Relaxed structures: Pnna GeAsSe(001) on C2/c BiVO4(010)

1 cell of GeAsSe(001) on 2 of BiVO4(010), with [100] along [101]; the film is strained by +0.5% and +0.3% in the plane and −0.1% along its normal. The learned potential PET-MAD placed the film on the substrate, for up to three pairs of terminations. DFT then relaxed up to 6 Å on each side of the interface, with the rest of the substrate held and the rest of the film rigid, and the same atoms of each slab alone.

The interface (16 As, 16 Bi, 16 Ge, 64 O, 16 Se and 16 V atoms), relaxed in r2SCAN+rVV10:
144
Lattice="0.0016 5.1177 0 -10.2208 0 0 0 0 60.48" pbc="T T F"
O -8.204 1.145 7.619
O -3.094 1.145 7.619
O -9.704 3.979 7.623
O -4.593 3.979 7.623
V -8.945 0.001 8.561
V -3.835 0.001 8.561
Bi -6.38 2.563 8.594
Bi -1.269 2.563 8.594
O -7.614 4.291 9.447
O -2.504 4.291 9.447
O -5.145 0.831 9.466
O -0.035 0.831 9.466
O -7.636 1.801 10.406
O -2.525 1.801 10.406
O -5.131 3.321 10.399
O -0.02 3.321 10.399
V -8.942 2.558 11.301
V -3.831 2.558 11.301
Bi -6.384 5.117 11.304
Bi -1.274 5.117 11.304
O -9.627 1.327 12.247
O -4.517 1.327 12.247
O -8.261 3.794 12.241
O -3.151 3.794 12.241
O -7.1 1.288 13.349
O -1.99 1.288 13.349
O -5.674 3.829 13.349
O -0.564 3.829 13.349
Bi -8.943 0 14.266
Bi -3.833 0 14.266
V -6.387 2.559 14.271
V -1.277 2.559 14.271
O -5.11 1.835 15.187
O 0 1.835 15.187
O -7.664 3.282 15.187
O -2.554 3.282 15.187
O -7.665 0.724 16.226
O -2.555 0.724 16.226
O -5.109 4.394 16.226
O 0.001 4.394 16.226
V -6.388 0 17.142
V -1.278 0 17.142
Bi -8.942 2.559 17.147
Bi -3.832 2.559 17.147
O -5.675 1.271 18.064
O -0.565 1.271 18.064
O -7.099 3.847 18.064
O -1.989 3.847 18.064
O -8.23 1.271 19.132
O -3.12 1.271 19.132
O -9.655 3.847 19.132
O -4.544 3.847 19.132
Bi -6.387 2.559 20.048
Bi -1.277 2.559 20.048
V -8.943 0 20.053
V -3.833 0 20.053
O -5.11 0.724 20.969
O 0.001 0.724 20.969
O -7.665 4.394 20.969
O -2.554 4.394 20.969
O -7.665 1.835 22.008
O -2.555 1.835 22.008
O -5.109 3.282 22.008
O 0.001 3.282 22.008
Bi -6.388 0 22.929
Bi -1.278 0 22.929
V -8.942 2.559 22.924
V -3.832 2.559 22.924
O -9.655 1.288 23.846
O -4.545 1.288 23.846
O -8.229 3.83 23.846
O -3.119 3.83 23.846
O -0.594 3.79 24.947
O -7.067 1.331 24.954
O -1.964 1.323 24.961
O -5.7 3.795 24.955
Bi -8.945 0.001 25.882
Bi -3.833 0 25.893
V -6.388 2.564 25.904
V -1.281 2.564 25.902
O -10.203 1.792 26.799
O -5.082 1.799 26.803
O -7.69 3.331 26.789
O -2.583 3.322 26.797
O -7.712 0.849 27.719
O -10.191 4.274 27.707
O -5.089 4.281 27.738
O -2.607 0.832 27.758
V -6.4 0.017 28.61
V -1.266 0 28.612
Bi -3.856 2.549 28.631
Bi -8.963 2.555 28.62
O -0.451 1.13 29.544
O -5.628 1.165 29.542
O -7.186 4.024 29.564
O -1.993 3.985 29.567
Se -2.219 1.759 31.817
Se -5.401 3.415 31.818
As -8.066 0.914 31.985
As -9.778 4.263 31.985
Ge -3.809 2.588 33.341
Ge -1.265 0.241 33.388
Ge -6.356 4.936 33.387
Ge -8.921 2.59 33.594
As -4.703 0.881 34.877
As -2.919 4.296 34.878
Se -0.295 1.649 35.056
Se -7.325 3.53 35.056
Se -7.333 0.922 37.684
Se -0.29 4.258 37.688
As -2.936 1.724 37.91
As -4.695 3.459 37.908
Ge -8.921 0.03 39.181
Ge -6.375 2.349 39.337
Ge -1.252 2.828 39.337
Ge -3.818 0.033 39.507
As -9.802 1.719 40.765
As -8.039 3.467 40.773
Se -5.4 0.951 41
Se -2.23 4.228 40.996
Se -2.228 1.678 43.599
Se -5.401 3.51 43.605
As -8.037 0.911 43.828
As -9.802 4.281 43.821
Ge -3.814 2.587 45.092
Ge -1.25 0.275 45.255
Ge -6.38 4.907 45.268
Ge -8.93 2.595 45.411
As -4.696 0.896 46.69
As -2.932 4.283 46.685
Se -0.292 1.699 46.91
Se -7.343 3.479 46.914
Se -7.32 0.931 49.517
Se -0.325 4.263 49.519
As -2.941 1.725 49.797
As -4.697 3.464 49.798
Ge -8.931 0.036 50.988
Ge -6.378 2.343 51.194
Ge -1.256 2.844 51.193
Ge -3.818 0.035 51.386
As -9.791 1.722 52.589
As -8.06 3.467 52.586
Se -5.402 0.956 52.866
Se -2.227 4.229 52.865

The strained slab of Pnna GeAsSe(001) alone (16 As, 16 Ge and 16 Se atoms), relaxed in r2SCAN+rVV10:
48
Lattice="0.0016 5.1177 0 -10.2208 0 0 0 0 34.56" pbc="T T F"
Se -2.223 1.685 6.718
Se -5.422 3.527 6.715
As -8.074 0.92 6.989
As -9.802 4.288 6.991
Ge -3.824 2.606 8.188
Ge -1.268 0.281 8.388
Ge -6.382 4.928 8.383
Ge -8.935 2.604 8.591
As -4.697 0.921 9.785
As -2.957 4.291 9.788
Se -0.326 1.698 10.056
Se -7.32 3.51 10.052
Se -7.343 0.931 12.668
Se -0.299 4.267 12.673
As -2.945 1.732 12.894
As -4.704 3.468 12.893
Ge -8.931 0.039 14.165
Ge -6.385 2.358 14.321
Ge -1.261 2.837 14.322
Ge -3.827 0.042 14.492
As -9.811 1.728 15.75
As -8.049 3.476 15.758
Se -5.409 0.96 15.985
Se -2.239 4.237 15.981
Se -2.237 1.686 18.584
Se -5.41 3.518 18.59
As -8.046 0.92 18.813
As -9.812 4.29 18.806
Ge -3.824 2.596 20.077
Ge -1.259 0.283 20.24
Ge -6.389 4.915 20.252
Ge -8.939 2.604 20.395
As -4.705 0.905 21.674
As -2.941 4.292 21.67
Se -0.302 1.708 21.894
Se -7.352 3.488 21.898
Se -7.329 0.94 24.502
Se -0.334 4.272 24.503
As -2.95 1.734 24.782
As -4.706 3.473 24.783
Ge -8.94 0.045 25.973
Ge -6.388 2.351 26.178
Ge -1.266 2.852 26.178
Ge -3.828 0.044 26.37
As -9.8 1.731 27.573
As -8.069 3.475 27.571
Se -2.237 4.238 27.849
Se -5.411 0.964 27.85

The interface (16 As, 16 Bi, 16 Ge, 64 O, 16 Se and 16 V atoms), relaxed in r2SCAN+rVV10:
144
Lattice="0.0016 5.1177 0 -10.2208 0 0 0 0 60.48" pbc="T T F"
O -7.815 1.825 7.642
O -2.704 1.825 7.642
O -10.098 3.327 7.671
O -4.987 3.327 7.671
V -8.946 2.559 8.597
V -3.836 2.559 8.597
Bi -6.378 5.098 8.629
Bi -1.267 5.098 8.629
O -9.769 1.229 9.483
O -4.659 1.229 9.483
O -8.11 3.873 9.495
O -3 3.873 9.495
O -7.146 1.259 10.44
O -2.036 1.259 10.44
O -5.629 3.86 10.441
O -0.518 3.86 10.441
Bi -8.941 0.001 11.343
Bi -3.83 0.001 11.343
V -6.391 2.558 11.339
V -1.28 2.558 11.339
O -5.153 1.871 12.28
O -0.042 1.871 12.28
O -7.624 3.245 12.285
O -2.513 3.245 12.285
O -7.665 0.724 13.371
O -2.555 0.724 13.371
O -5.109 4.394 13.371
O 0.001 4.394 13.371
V -6.388 0 14.288
V -1.278 0 14.288
Bi -8.942 2.559 14.293
Bi -3.832 2.559 14.293
O -5.675 1.271 15.209
O -0.565 1.271 15.209
O -7.099 3.847 15.209
O -1.989 3.847 15.209
O -8.23 1.271 16.277
O -3.12 1.271 16.277
O -9.655 3.847 16.277
O -4.544 3.847 16.277
V -8.943 0 17.199
V -3.833 0 17.199
Bi -6.387 2.559 17.194
Bi -1.277 2.559 17.194
O -5.11 0.724 18.115
O 0.001 0.724 18.115
O -7.665 4.394 18.115
O -2.554 4.394 18.115
O -7.665 1.835 19.154
O -2.555 1.835 19.154
O -5.109 3.282 19.154
O 0.001 3.282 19.154
Bi -6.388 0 20.075
Bi -1.278 0 20.075
V -8.942 2.559 20.07
V -3.832 2.559 20.07
O -9.655 1.288 20.991
O -4.545 1.288 20.991
O -8.229 3.83 20.991
O -3.119 3.83 20.991
O -7.1 1.288 22.059
O -1.99 1.288 22.059
O -5.674 3.829 22.059
O -0.564 3.829 22.059
Bi -8.943 0 22.976
Bi -3.833 0 22.976
V -6.387 2.559 22.981
V -1.277 2.559 22.981
O -5.11 1.835 23.897
O 0 1.835 23.897
O -7.664 3.282 23.897
O -2.554 3.282 23.897
O -7.621 0.689 24.99
O -2.509 0.69 24.992
O -5.151 4.43 24.98
O -0.042 4.429 24.984
V -6.381 0.004 25.932
V -1.271 0.004 25.938
Bi -8.946 2.563 25.922
Bi -3.825 2.561 25.921
O -5.624 1.305 26.823
O -0.512 1.302 26.828
O -7.146 3.823 26.834
O -2.037 3.824 26.839
O -8.107 1.337 27.781
O -2.99 1.333 27.783
O -9.783 3.822 27.761
O -4.668 3.822 27.755
V -8.937 0.005 28.649
V -3.815 5.117 28.647
Bi -6.395 2.59 28.653
Bi -1.286 2.592 28.678
O -10.049 0.752 29.615
O -4.947 0.756 29.602
O -7.784 4.32 29.573
O -2.684 4.319 29.582
Se -2.88 1.731 31.787
Se -9.804 3.317 31.784
As -7.188 0.863 32.011
As -5.495 4.18 32.01
Ge -1.229 2.522 33.267
Ge -3.789 0.184 33.374
Ge -8.892 4.859 33.375
Ge -6.341 2.521 33.642
As -0.35 0.821 34.819
As -2.109 4.223 34.818
Se -4.723 1.576 35.079
Se -7.96 3.466 35.078
Se -7.928 0.855 37.677
Se -4.748 4.191 37.681
As -2.104 1.656 37.903
As -0.344 3.392 37.902
Ge -6.338 5.081 39.174
Ge -8.885 2.282 39.33
Ge -3.787 2.761 39.331
Ge -1.221 5.083 39.5
As -5.459 1.652 40.758
As -7.22 3.4 40.766
Se -9.861 0.884 40.993
Se -2.808 4.161 40.989
Se -2.812 1.61 43.592
Se -9.859 3.442 43.599
As -7.224 0.844 43.821
As -5.457 4.214 43.814
Ge -1.225 2.52 45.085
Ge -3.791 0.207 45.248
Ge -8.878 4.839 45.261
Ge -6.33 2.528 45.404
As -0.344 0.829 46.683
As -2.106 4.216 46.678
Se -4.747 1.632 46.903
Se -7.916 3.412 46.907
Se -7.941 0.863 49.51
Se -4.713 4.196 49.512
As -2.099 1.657 49.79
As -0.342 3.397 49.792
Ge -6.329 5.087 50.982
Ge -8.882 2.275 51.187
Ge -3.783 2.776 51.186
Ge -1.221 5.086 51.379
As -5.47 1.655 52.582
As -7.2 3.399 52.579
Se -9.859 0.888 52.859
Se -2.811 4.162 52.858
